Relaxed structures from a DFT study of interstitial C at the Si core of the basal 90° Shockley partial in SiC (P63mc)

They can include metastable forms and reference structures, such as a clean host or a free molecule. Learned potentials proposed many of the starting structures, and made any amorphous part.

The defect in the dipole's cell (C449Si448, charge +2), relaxed in r2SCAN:
897
Lattice="19.5527 -20.1928 -1.5565 17.7566 20.1928 1.5522 0 0 12.3107" pbc="T T T"
Si 8.976 -2.385 -0.182
C 8.891 -5.503 -0.06
C 17.575 -17.968 0.007
Si 19.371 -17.342 0.007
C 19.451 -15.45 0
Si 15.939 -14.794 0.003
Si 21.242 -14.823 -0.003
C 15.967 -12.907 -0.001
C 21.281 -12.92 -0.008
Si 14.205 -12.274 -0.004
Si 19.511 -12.288 -0.006
Si 24.852 -12.311 -0.017
C 14.203 -10.404 -0.008
C 19.52 -10.395 -0.008
C 24.866 -10.396 -0.014
Si 12.429 -9.787 -0.011
Si 17.742 -9.766 -0.008
Si 23.086 -9.754 -0.011
Si 28.435 -9.77 -0.016
C 12.412 -7.916 -0.017
C 17.722 -7.874 -0.009
C 23.083 -7.837 -0.011
C 28.448 -7.837 -0.012
Si 8.884 -7.35 -0.033
Si 14.172 -7.282 -0.01
Si 19.49 -7.241 -0.01
Si 24.866 -7.195 -0.012
Si 30.247 -7.231 -0.006
C 14.132 -5.406 -0.008
C 19.439 -5.35 -0.011
C 24.849 -5.269 -0.014
C 30.285 -5.323 0.001
Si 10.646 -4.886 -0.017
Si 5.411 -4.81 -0.016
Si 15.875 -4.748 -0.007
Si 21.2 -4.706 -0.014
Si 32.106 -4.717 0.005
Si 26.641 -4.602 0.005
C 10.654 -3.056 -0.007
C 5.492 -2.925 -0.013
C 15.776 -2.857 -0.001
C 21.083 -2.81 -0.018
C 32.209 -2.816 0.017
C 26.634 -2.613 0.023
Si 13.988 -2.254 0.003
Si 3.792 -2.237 0.02
Si 19.258 -2.197 -0.01
Si 30.449 -2.162 0.025
Si 24.674 -2.093 -0.031
C 13.785 -0.367 0.028
C 19.043 -0.312 -0.004
C 35.996 -0.306 0.023
Si 0.496 0.322 0.031
Si 32.539 0.352 0.034
C 4.055 -0.345 0.083
C 30.75 -0.271 0.052
Si 5.933 0.244 0.131
Si 11.989 0.228 0.073
Si 27.309 0.531 0.294
Si 9.405 0.204 1.205
Si 25.109 0.536 1.344
C 8.073 -3.026 1.366
C 8.966 2.095 1.417
C 20.229 -17.98 1.549
C 22.116 -15.465 1.538
C 16.804 -15.433 1.541
Si 23.918 -14.851 1.527
Si 18.586 -14.807 1.538
C 13.323 -12.883 1.537
C 18.622 -12.912 1.534
C 23.952 -12.938 1.524
Si 16.857 -12.279 1.534
Si 22.177 -12.295 1.529
C 11.549 -10.407 1.529
C 16.859 -10.398 1.531
C 22.191 -10.392 1.528
C 27.54 -10.41 1.523
Si 9.772 -9.801 1.526
Si 15.084 -9.775 1.53
Si 20.409 -9.761 1.53
Si 25.761 -9.758 1.525
C 9.765 -7.94 1.514
C 15.064 -7.893 1.528
C 20.395 -7.859 1.529
C 25.766 -7.83 1.526
Si 11.53 -7.323 1.528
Si 16.825 -7.257 1.53
Si 22.17 -7.224 1.527
Si 27.552 -7.195 1.525
C 6.258 -5.454 1.52
C 11.511 -5.463 1.531
C 16.775 -5.372 1.531
C 22.128 -5.323 1.523
C 27.565 -5.264 1.527
Si 8.031 -4.874 1.46
Si 13.243 -4.787 1.531
Si 18.527 -4.726 1.529
Si 23.9 -4.669 1.516
Si 29.397 -4.675 1.54
C 13.169 -2.897 1.542
C 18.414 -2.833 1.531
C 23.8 -2.765 1.498
Si 6.374 -2.357 1.532
Si 11.396 -2.311 1.528
Si 16.608 -2.217 1.54
Si 21.943 -2.172 1.513
C 21.696 -0.29 1.509
Si 19.887 0.332 1.529
C 19.716 2.222 1.537
C 24.914 2.382 1.518
Si 10.75 2.756 1.517
Si 16.149 2.822 1.544
Si 21.449 2.875 1.534
C 5.246 4.698 1.541
C 10.686 4.659 1.533
C 16.066 4.712 1.541
C 21.388 4.756 1.54
Si 7.054 5.306 1.512
Si 12.467 5.313 1.54
Si 17.833 5.357 1.54
C 7.076 7.23 1.529
C 12.443 7.225 1.542
C 17.797 7.251 1.542
C 23.112 7.298 1.548
C 28.423 7.325 1.548
Si 10.654 7.849 1.54
Si 16.011 7.868 1.543
Si 21.334 7.897 1.544
Si 26.648 7.93 1.547
C 10.659 9.77 1.544
C 16.007 9.764 1.547
C 21.326 9.771 1.543
C 26.643 9.783 1.539
Si 14.23 10.397 1.547
Si 19.556 10.399 1.546
Si 24.865 10.39 1.541
C 19.572 12.289 1.549
C 24.866 12.254 1.538
Si 21.348 12.902 1.546
C 21.391 14.782 1.549
C 2.89 -2.87 1.55
C 29.473 -2.77 1.555
Si 33.139 -2.185 1.562
Si 27.685 -2.109 1.579
C 11.155 -0.422 1.594
C 1.342 -0.317 1.568
C 16.392 -0.331 1.559
C 33.362 -0.289 1.575
Si 3.153 0.303 1.579
Si 14.567 0.284 1.584
Si 35.169 0.334 1.568
Si 29.981 0.399 1.585
C 3.35 2.195 1.562
C 14.38 2.177 1.55
C 30.086 2.285 1.568
Si 5.181 2.797 1.552
Si 31.866 2.897 1.562
Si 26.641 3.028 1.555
C 31.918 4.777 1.558
C 26.655 4.866 1.563
Si 23.129 5.429 1.551
Si 28.422 5.467 1.552
C 14.253 12.306 1.553
Si 16.044 12.926 1.553
C 16.099 14.821 1.56
Si 17.897 15.448 1.559
C 18.006 17.346 1.568
Si 16.26 17.99 1.571
C 28.223 -0.244 1.711
C 6.744 -0.521 1.765
C 8.277 -0.526 2.477
Si 8.809 -2.356 2.909
Si 8.883 -7.336 3.048
C 8.88 -5.478 3.023
Si 26.621 -4.641 3.049
C 26.574 -2.713 3.026
Si 24.68 -2.117 3.015
C 24.399 -0.228 2.958
Si 22.549 0.366 3.02
Si 7.94 2.718 2.976
C 7.952 4.642 3.03
C 17.572 -17.964 3.089
Si 19.368 -17.339 3.086
C 19.449 -15.447 3.079
Si 15.956 -14.775 3.08
Si 21.24 -14.822 3.075
C 15.977 -12.895 3.076
C 21.28 -12.919 3.07
Si 14.21 -12.271 3.075
Si 19.511 -12.287 3.073
Si 24.854 -12.314 3.061
C 14.206 -10.403 3.071
C 19.52 -10.395 3.07
C 24.867 -10.398 3.064
Si 12.432 -9.793 3.069
Si 17.742 -9.766 3.071
Si 23.084 -9.758 3.067
Si 28.434 -9.767 3.063
C 12.419 -7.927 3.063
C 17.722 -7.874 3.069
C 23.078 -7.845 3.066
C 28.444 -7.831 3.068
Si 14.174 -7.283 3.066
Si 19.49 -7.242 3.068
Si 24.857 -7.205 3.062
Si 30.239 -7.217 3.08
C 14.135 -5.408 3.066
C 19.44 -5.351 3.067
C 24.833 -5.289 3.056
C 30.267 -5.292 3.095
Si 5.411 -4.816 3.07
Si 10.619 -4.83 3.052
Si 15.875 -4.747 3.07
Si 21.202 -4.707 3.062
Si 32.094 -4.701 3.088
C 5.497 -2.938 3.079
C 10.576 -2.936 3.058
C 15.771 -2.855 3.076
C 21.092 -2.811 3.057
C 32.18 -2.795 3.104
Si 3.787 -2.247 3.09
Si 13.979 -2.248 3.085
Si 19.266 -2.199 3.067
Si 30.41 -2.118 3.108
C 13.697 -0.367 3.14
C 3.97 -0.349 3.122
C 19.061 -0.314 3.07
C 36.01 -0.304 3.108
C 30.75 -0.227 3.14
Si 0.511 0.322 3.114
Si 17.248 0.312 3.084
Si 32.557 0.371 3.119
C 6.065 2.132 3.075
C 11.66 2.119 3.088
C 17.069 2.204 3.081
C 22.352 2.25 3.066
C 32.71 2.258 3.101
C 27.522 2.389 3.103
Si 2.487 2.832 3.104
Si 13.449 2.781 3.09
Si 18.819 2.845 3.076
Si 24.062 2.934 3.074
Si 34.492 2.873 3.097
Si 29.298 3.002 3.093
C 13.375 4.68 3.081
C 18.738 4.731 3.079
C 24.027 4.802 3.087
C 29.295 4.846 3.091
Si 9.757 5.277 3.067
Si 15.153 5.334 3.081
Si 20.492 5.378 3.079
Si 31.073 5.441 3.094
Si 25.769 5.468 3.093
C 9.757 7.207 3.077
C 15.121 7.237 3.082
C 20.461 7.265 3.081
C 25.765 7.323 3.087
Si 7.977 7.859 3.071
Si 13.332 7.856 3.083
Si 18.679 7.88 3.082
Si 23.988 7.916 3.085
Si 29.31 7.928 3.086
C 13.334 9.763 3.087
C 18.672 9.766 3.084
C 23.982 9.776 3.081
Si 11.556 10.408 3.087
Si 16.898 10.398 3.086
Si 22.209 10.396 3.082
C 11.575 12.331 3.095
C 16.92 12.296 3.091
C 22.217 12.274 3.084
Si 13.374 12.939 3.095
Si 18.702 12.918 3.09
Si 23.991 12.873 3.077
C 13.422 14.842 3.105
C 18.756 14.808 3.096
Si 20.542 15.429 3.092
Si 15.233 15.46 3.102
C 15.34 17.36 3.114
Si 18.915 17.979 3.108
Si 5.765 0.241 3.154
Si 11.818 0.219 3.189
Si 27.652 0.583 3.186
Si 8.339 0.214 4.298
C 8.059 -3.006 4.5
C 26.814 -0.278 4.539
C 8.794 2.082 4.507
C 20.224 -17.978 4.626
Si 22.036 -17.359 4.623
C 22.115 -15.463 4.613
C 16.802 -15.433 4.622
Si 18.584 -14.807 4.62
Si 23.917 -14.85 4.603
C 13.324 -12.882 4.615
C 18.621 -12.913 4.614
C 23.951 -12.937 4.601
Si 16.857 -12.279 4.616
Si 22.177 -12.296 4.607
C 11.548 -10.412 4.608
C 16.859 -10.398 4.612
C 22.19 -10.394 4.607
C 27.539 -10.408 4.6
Si 9.773 -9.804 4.6
Si 15.084 -9.774 4.611
Si 20.408 -9.762 4.609
Si 25.76 -9.758 4.602
C 9.767 -7.944 4.586
C 15.063 -7.892 4.608
C 20.394 -7.86 4.607
C 25.761 -7.83 4.604
Si 11.529 -7.321 4.592
Si 16.825 -7.257 4.609
Si 22.169 -7.226 4.604
Si 27.545 -7.191 4.605
C 6.259 -5.46 4.602
C 11.509 -5.458 4.585
C 16.775 -5.372 4.609
C 22.128 -5.325 4.601
C 27.537 -5.251 4.608
Si 8.022 -4.866 4.559
Si 13.249 -4.798 4.605
Si 18.528 -4.728 4.606
Si 23.901 -4.674 4.592
Si 29.342 -4.617 4.615
C 2.894 -2.865 4.631
C 13.183 -2.919 4.613
C 18.416 -2.835 4.605
C 23.815 -2.763 4.578
C 29.333 -2.621 4.627
Si 11.415 -2.364 4.628
Si 6.378 -2.297 4.615
Si 16.611 -2.218 4.613
Si 21.953 -2.175 4.59
Si 33.136 -2.176 4.635
Si 27.381 -2.109 4.601
C 16.404 -0.333 4.618
C 21.736 -0.29 4.579
Si 14.592 0.286 4.638
Si 19.903 0.331 4.6
Si 35.17 0.338 4.646
Si 25.091 0.405 4.562
C 3.364 2.19 4.647
C 14.395 2.179 4.622
C 19.725 2.22 4.612
C 24.962 2.291 4.602
C 30.159 2.415 4.636
Si 10.68 2.683 4.601
Si 5.201 2.782 4.636
Si 16.155 2.825 4.618
Si 21.462 2.867 4.608
Si 26.655 3.017 4.628
Si 31.915 2.954 4.638
C 10.652 4.619 4.612
C 5.253 4.688 4.621
C 16.068 4.714 4.618
C 21.393 4.75 4.616
C 31.944 4.817 4.634
C 26.659 4.853 4.627
Si 7.061 5.293 4.592
Si 12.449 5.293 4.617
Si 17.833 5.358 4.617
Si 23.138 5.411 4.622
Si 28.425 5.466 4.632
C 7.078 7.222 4.607
C 12.434 7.214 4.619
C 17.797 7.252 4.619
C 23.116 7.285 4.623
C 28.424 7.323 4.626
Si 10.651 7.849 4.617
Si 16.011 7.869 4.621
Si 21.337 7.892 4.62
Si 26.648 7.923 4.626
C 10.657 9.77 4.623
C 16.007 9.764 4.624
C 21.328 9.768 4.621
C 26.643 9.778 4.617
Si 14.231 10.399 4.626
Si 19.557 10.397 4.623
Si 24.868 10.392 4.618
C 14.255 12.307 4.632
C 19.573 12.287 4.627
C 24.868 12.259 4.614
Si 16.045 12.926 4.632
Si 21.348 12.9 4.625
C 16.101 14.822 4.639
C 21.39 14.78 4.628
Si 17.899 15.449 4.637
C 18.01 17.348 4.648
C 6.593 -0.402 4.695
C 1.358 -0.316 4.663
C 33.368 -0.282 4.653
Si 3.181 0.299 4.682
Si 30.032 0.575 4.661
Si 16.265 17.992 4.652
C 11.024 -0.535 4.838
C 9.483 -0.555 5.516
Si 27.875 0.604 5.696
Si 8.975 -2.385 5.974
C 21.281 -12.921 6.149
Si 24.851 -12.312 6.139
C 19.52 -10.396 6.149
C 24.865 -10.397 6.142
Si 12.429 -9.789 6.146
Si 23.082 -9.758 6.145
Si 28.433 -9.765 6.141
C 12.413 -7.917 6.139
C 17.722 -7.874 6.148
C 23.075 -7.845 6.144
C 28.442 -7.826 6.146
Si 8.884 -7.35 6.122
Si 14.172 -7.282 6.146
Si 19.49 -7.242 6.147
Si 24.854 -7.207 6.142
Si 30.236 -7.21 6.145
C 8.891 -5.503 6.095
C 14.132 -5.407 6.148
C 19.44 -5.351 6.145
C 24.825 -5.29 6.142
C 30.257 -5.274 6.147
Si 10.646 -4.886 6.139
Si 5.411 -4.81 6.139
Si 15.876 -4.749 6.148
Si 21.203 -4.708 6.14
C 10.654 -3.056 6.148
C 5.492 -2.925 6.143
C 21.092 -2.812 6.132
Si 19.264 -2.199 6.142
Si 24.643 -2.134 6.144
C 19.051 -0.314 6.138
C 24.343 -0.258 6.124
Si 22.52 0.357 6.136
C 11.687 2.12 6.143
C 22.357 2.244 6.145
C 27.55 2.371 6.123
Si 7.951 2.722 6.095
Si 24.078 2.912 6.142
C 7.955 4.645 6.129
Si 9.757 5.28 6.147
Si 7.977 7.86 6.149
C 17.568 -17.968 6.169
Si 19.367 -17.342 6.166
C 19.448 -15.45 6.159
Si 15.936 -14.795 6.16
Si 21.241 -14.824 6.154
C 15.966 -12.908 6.154
Si 14.204 -12.275 6.156
Si 19.51 -12.289 6.152
C 14.203 -10.405 6.151
Si 17.742 -9.767 6.15
Si 26.607 -4.65 6.152
Si 32.089 -4.695 6.156
C 15.776 -2.858 6.153
C 32.163 -2.788 6.162
C 26.54 -2.71 6.175
Si 13.988 -2.254 6.158
Si 3.793 -2.237 6.175
Si 30.393 -2.098 6.154
C 13.784 -0.367 6.181
C 4.055 -0.345 6.239
C 35.999 -0.303 6.186
C 30.739 -0.217 6.203
Si 11.989 0.228 6.227
Si 0.498 0.323 6.191
Si 17.234 0.311 6.157
Si 32.547 0.373 6.188
C 6.097 2.141 6.191
C 17.064 2.203 6.157
C 32.699 2.259 6.185
Si 13.461 2.793 6.153
Si 18.816 2.844 6.15
Si 34.487 2.873 6.182
Si 29.295 3.016 6.174
C 13.379 4.687 6.156
C 18.736 4.73 6.153
C 24.035 4.783 6.156
C 29.3 4.854 6.176
Si 15.155 5.338 6.155
Si 20.492 5.377 6.152
Si 25.781 5.442 6.172
Si 31.074 5.444 6.173
C 9.757 7.209 6.154
C 15.122 7.239 6.158
C 20.46 7.263 6.156
C 25.77 7.305 6.166
Si 13.332 7.856 6.158
Si 18.679 7.88 6.158
Si 23.992 7.909 6.158
Si 29.31 7.922 6.168
C 13.333 9.764 6.162
C 18.672 9.765 6.162
C 23.985 9.772 6.156
Si 11.556 10.409 6.163
Si 16.899 10.397 6.164
Si 22.211 10.393 6.159
C 11.575 12.334 6.17
C 16.921 12.296 6.169
C 22.219 12.271 6.161
Si 13.373 12.943 6.171
Si 18.703 12.918 6.168
Si 23.992 12.869 6.156
C 13.42 14.847 6.179
C 18.757 14.808 6.173
Si 20.543 15.431 6.171
Si 15.232 15.462 6.178
C 15.336 17.363 6.188
Si 18.919 17.98 6.189
Si 5.934 0.244 6.286
C 28.121 -0.115 7.381
Si 9.405 0.204 7.36
C 8.073 -3.026 7.522
Si 8.031 -4.875 7.616
C 8.966 2.095 7.572
C 20.227 -17.981 7.705
C 22.116 -15.466 7.694
C 16.792 -15.442 7.699
Si 23.918 -14.852 7.683
Si 18.578 -14.812 7.696
C 13.317 -12.9 7.693
C 18.617 -12.916 7.691
C 23.951 -12.938 7.681
Si 16.852 -12.286 7.693
Si 22.177 -12.296 7.686
C 11.548 -10.413 7.685
C 16.858 -10.403 7.689
C 22.191 -10.393 7.686
C 27.539 -10.408 7.678
Si 9.773 -9.805 7.679
Si 15.084 -9.777 7.688
Si 20.408 -9.762 7.687
Si 25.76 -9.757 7.681
C 9.766 -7.943 7.668
C 15.064 -7.895 7.684
C 20.394 -7.86 7.686
C 25.763 -7.827 7.682
Si 11.53 -7.324 7.683
Si 16.825 -7.257 7.686
Si 22.169 -7.225 7.683
Si 27.547 -7.193 7.689
C 6.258 -5.455 7.675
C 11.51 -5.464 7.687
C 16.775 -5.372 7.687
C 22.125 -5.326 7.682
C 27.548 -5.247 7.695
Si 13.243 -4.787 7.686
Si 18.528 -4.726 7.684
Si 23.896 -4.674 7.683
Si 29.372 -4.658 7.696
C 2.891 -2.87 7.705
C 13.169 -2.897 7.697
C 18.415 -2.833 7.683
C 23.793 -2.772 7.685
C 29.412 -2.7 7.706
Si 6.374 -2.357 7.687
Si 11.397 -2.311 7.683
Si 16.609 -2.217 7.693
Si 21.932 -2.174 7.678
Si 27.556 -2.203 7.676
Si 33.127 -2.18 7.707
C 11.155 -0.422 7.749
C 1.344 -0.317 7.725
C 16.391 -0.331 7.708
C 21.672 -0.294 7.657
C 33.342 -0.285 7.733
Si 3.154 0.303 7.736
Si 14.567 0.284 7.736
Si 19.875 0.33 7.675
Si 35.159 0.336 7.726
Si 25.083 0.435 7.666
Si 29.929 0.433 7.747
C 3.35 2.195 7.718
C 14.379 2.177 7.704
C 19.717 2.222 7.685
C 24.955 2.303 7.689
C 30.059 2.304 7.726
Si 5.181 2.797 7.707
Si 10.75 2.756 7.673
Si 16.148 2.822 7.697
Si 21.453 2.873 7.679
Si 26.681 2.937 7.713
Si 31.854 2.901 7.724
C 5.246 4.698 7.697
C 10.685 4.659 7.688
C 16.065 4.712 7.695
C 21.39 4.754 7.688
C 26.671 4.803 7.705
C 31.913 4.778 7.714
Si 7.054 5.306 7.668
Si 12.466 5.313 7.695
Si 17.832 5.357 7.693
Si 23.135 5.417 7.685
Si 28.424 5.448 7.719
C 7.075 7.23 7.684
C 12.442 7.225 7.697
C 17.796 7.251 7.696
C 23.114 7.289 7.692
C 28.423 7.311 7.708
Si 10.653 7.849 7.694
Si 16.01 7.869 7.698
Si 21.336 7.893 7.694
Si 26.651 7.92 7.701
C 10.656 9.771 7.699
C 16.007 9.764 7.702
C 21.328 9.768 7.698
C 26.644 9.776 7.693
Si 14.231 10.398 7.702
Si 19.557 10.398 7.701
Si 24.867 10.387 7.695
C 14.255 12.307 7.707
C 19.574 12.287 7.705
C 24.867 12.252 7.692
Si 16.045 12.926 7.708
Si 21.349 12.9 7.701
C 16.1 14.822 7.714
C 21.392 14.781 7.705
Si 17.898 15.449 7.714
C 18.006 17.346 7.724
Si 16.261 17.993 7.727
C 6.745 -0.521 7.921
C 26.932 -0.025 8.083
C 8.277 -0.526 8.632
Si 8.809 -2.356 9.065
Si 7.94 2.718 9.132
C 17.564 -17.97 9.241
Si 19.363 -17.343 9.24
C 19.446 -15.451 9.234
Si 15.931 -14.801 9.237
Si 21.238 -14.823 9.23
C 15.964 -12.913 9.231
C 21.279 -12.92 9.226
Si 14.202 -12.282 9.231
Si 19.508 -12.289 9.228
Si 24.854 -12.313 9.216
C 14.204 -10.41 9.226
C 19.519 -10.397 9.226
C 24.867 -10.397 9.22
Si 12.431 -9.794 9.223
Si 17.741 -9.768 9.227
Si 23.086 -9.755 9.223
Si 28.433 -9.767 9.219
C 12.419 -7.928 9.217
C 17.721 -7.875 9.225
C 23.082 -7.838 9.222
C 28.444 -7.831 9.224
Si 8.883 -7.337 9.202
Si 14.174 -7.283 9.221
Si 19.49 -7.242 9.224
Si 24.864 -7.198 9.222
Si 30.243 -7.224 9.223
C 8.88 -5.479 9.178
C 14.135 -5.407 9.221
C 19.438 -5.351 9.224
C 24.844 -5.27 9.223
C 30.273 -5.306 9.227
Si 5.411 -4.816 9.225
Si 10.619 -4.83 9.207
Si 15.875 -4.747 9.225
Si 21.2 -4.708 9.221
Si 32.099 -4.708 9.234
Si 26.632 -4.617 9.243
C 5.497 -2.939 9.234
C 10.577 -2.937 9.213
C 15.772 -2.853 9.23
C 21.083 -2.812 9.218
C 32.183 -2.803 9.242
Si 3.787 -2.247 9.245
Si 13.979 -2.248 9.24
Si 19.259 -2.197 9.223
Si 24.645 -2.097 9.226
C 19.043 -0.312 9.219
C 24.247 -0.239 9.169
Si 17.239 0.312 9.236
Si 22.469 0.361 9.193
C 6.066 2.132 9.23
C 11.66 2.119 9.243
C 17.066 2.205 9.233
C 22.335 2.253 9.214
Si 13.45 2.781 9.245
Si 18.815 2.846 9.226
Si 24.041 2.958 9.216
C 7.952 4.642 9.185
C 13.375 4.68 9.236
C 18.737 4.732 9.23
C 24.021 4.815 9.22
Si 9.757 5.276 9.222
Si 15.153 5.334 9.236
Si 20.492 5.38 9.228
Si 25.778 5.444 9.238
C 9.756 7.207 9.232
C 15.121 7.237 9.237
C 20.461 7.265 9.233
C 25.769 7.306 9.236
Si 7.977 7.859 9.226
Si 13.332 7.856 9.238
Si 18.68 7.88 9.235
Si 23.991 7.908 9.232
Si 29.308 7.92 9.244
C 13.333 9.764 9.24
C 18.672 9.766 9.239
C 23.984 9.771 9.233
Si 11.555 10.41 9.236
Si 16.899 10.398 9.241
Si 22.21 10.394 9.237
C 11.573 12.336 9.238
C 16.921 12.296 9.245
C 22.218 12.272 9.239
Si 13.373 12.943 9.244
Si 18.702 12.918 9.245
Si 23.992 12.871 9.232
C 13.418 14.848 9.248
C 18.756 14.808 9.25
Si 20.543 15.428 9.247
C 26.614 -2.604 9.27
Si 30.415 -2.144 9.263
C 13.699 -0.366 9.294
C 3.971 -0.349 9.278
C 30.661 -0.254 9.291
C 36.005 -0.306 9.261
Si 5.766 0.241 9.31
Si 11.819 0.219 9.344
Si 0.508 0.32 9.269
Si 32.503 0.357 9.271
C 32.676 2.242 9.262
C 27.475 2.357 9.32
Si 2.486 2.831 9.26
Si 29.239 2.935 9.288
Si 34.47 2.864 9.257
C 29.281 4.803 9.26
Si 31.053 5.416 9.255
Si 15.231 15.463 9.252
C 15.331 17.364 9.26
Si 18.916 17.979 9.263
Si 27.1 0.595 9.819
Si 8.339 0.214 10.453
C 9.766 -7.944 10.741
Si 11.529 -7.321 10.747
C 11.509 -5.458 10.739
Si 8.022 -4.866 10.715
C 8.059 -3.006 10.655
C 21.661 -0.287 10.738
Si 24.978 0.569 10.68
C 8.794 2.082 10.662
Si 7.062 5.292 10.747
C 20.224 -17.98 10.777
Si 22.035 -17.359 10.777
C 22.115 -15.464 10.767
C 16.796 -15.441 10.775
Si 18.58 -14.811 10.773
Si 23.917 -14.85 10.758
C 13.318 -12.896 10.771
C 18.618 -12.916 10.768
C 23.951 -12.937 10.756
Si 16.852 -12.286 10.768
Si 22.177 -12.295 10.762
C 11.549 -10.411 10.762
C 16.857 -10.402 10.765
C 22.192 -10.391 10.762
C 27.539 -10.41 10.755
Si 9.773 -9.804 10.754
Si 15.083 -9.776 10.764
Si 20.409 -9.761 10.764
Si 25.761 -9.757 10.759
C 15.063 -7.893 10.762
C 20.396 -7.859 10.763
C 25.766 -7.826 10.76
Si 16.824 -7.257 10.763
Si 22.172 -7.222 10.761
Si 27.55 -7.19 10.765
C 6.259 -5.46 10.757
C 16.774 -5.371 10.764
C 22.13 -5.322 10.759
C 27.56 -5.242 10.773
Si 13.249 -4.798 10.76
Si 18.526 -4.726 10.762
Si 23.903 -4.667 10.761
Si 29.395 -4.672 10.777
C 2.892 -2.865 10.786
C 13.184 -2.918 10.769
C 18.412 -2.832 10.763
C 23.804 -2.767 10.755
C 29.466 -2.767 10.793
Si 11.416 -2.364 10.783
Si 6.378 -2.298 10.77
Si 16.609 -2.216 10.769
Si 21.935 -2.168 10.755
Si 33.139 -2.189 10.787
Si 27.681 -2.081 10.836
C 1.357 -0.318 10.816
C 16.403 -0.331 10.776
C 33.346 -0.293 10.796
Si 3.18 0.298 10.836
Si 14.591 0.287 10.795
Si 19.866 0.332 10.758
Si 35.156 0.333 10.794
C 3.365 2.189 10.801
C 14.395 2.18 10.778
C 19.711 2.224 10.765
C 30.065 2.269 10.818
C 24.863 2.422 10.778
Si 10.681 2.683 10.756
Si 5.201 2.782 10.791
Si 16.155 2.825 10.773
Si 21.446 2.876 10.759
Si 31.844 2.886 10.804
Si 26.61 3.036 10.831
C 10.653 4.619 10.767
C 5.253 4.688 10.777
C 16.07 4.714 10.773
C 21.388 4.757 10.767
C 31.909 4.767 10.793
C 26.648 4.868 10.802
Si 12.45 5.293 10.772
Si 17.835 5.358 10.771
Si 23.131 5.428 10.768
Si 28.421 5.452 10.795
C 7.078 7.222 10.762
C 12.434 7.214 10.774
C 17.798 7.252 10.774
C 23.113 7.296 10.771
C 28.425 7.314 10.784
Si 10.651 7.85 10.771
Si 16.012 7.869 10.775
Si 21.335 7.896 10.773
Si 26.649 7.919 10.777
C 10.658 9.771 10.775
C 16.008 9.764 10.778
C 21.327 9.77 10.775
C 26.643 9.775 10.77
Si 14.231 10.399 10.779
Si 19.556 10.399 10.778
Si 24.867 10.389 10.772
C 14.254 12.307 10.782
C 19.572 12.288 10.782
C 24.868 12.257 10.769
Si 16.045 12.926 10.784
Si 21.347 12.9 10.779
C 16.1 14.822 10.789
C 21.39 14.78 10.783
Si 17.898 15.449 10.79
C 18.007 17.348 10.8
Si 16.261 17.991 10.802
C 6.594 -0.402 10.851
Si 29.89 0.389 10.866
C 11.025 -0.534 10.993
C 28.12 -0.238 11.045
C 9.483 -0.554 11.671
C 24.267 -0.234 12.207
Si 17.23 0.312 12.32
Si 22.481 0.366 12.266
C 6.097 2.141 12.346
C 11.687 2.121 12.299
C 17.063 2.204 12.315
C 32.692 2.24 12.337
C 22.325 2.257 12.302
Si 7.951 2.722 12.25
Si 13.462 2.793 12.309
Si 18.815 2.845 12.309
Si 34.478 2.864 12.333
Si 24.015 2.989 12.311
Si 29.248 2.95 12.345
C 7.956 4.645 12.284
C 13.38 4.687 12.311
C 18.737 4.731 12.31
C 24.01 4.84 12.319
C 29.286 4.815 12.334
Si 9.757 5.28 12.302
Si 15.157 5.337 12.311
Si 20.493 5.38 12.31
Si 31.057 5.421 12.33
Si 25.764 5.474 12.332
C 9.758 7.21 12.309
C 15.123 7.239 12.314
C 20.462 7.266 12.313
C 25.764 7.328 12.322
Si 7.977 7.859 12.303
Si 13.333 7.855 12.313
Si 18.68 7.881 12.314
Si 23.986 7.915 12.315
Si 29.31 7.924 12.32
C 13.335 9.762 12.316
C 18.671 9.766 12.317
C 23.981 9.776 12.312
Si 11.558 10.406 12.315
Si 16.898 10.398 12.319
Si 22.208 10.396 12.315
C 11.578 12.326 12.318
C 16.919 12.297 12.323
C 22.217 12.273 12.317
Si 13.375 12.938 12.322
Si 18.701 12.919 12.322
Si 23.991 12.869 12.311
C 13.424 14.84 12.327
C 18.755 14.809 12.328
Si 20.542 15.431 12.325
Si 15.234 15.459 12.33
C 15.34 17.359 12.338
Si 18.917 17.979 12.343
C 27.486 2.377 12.362
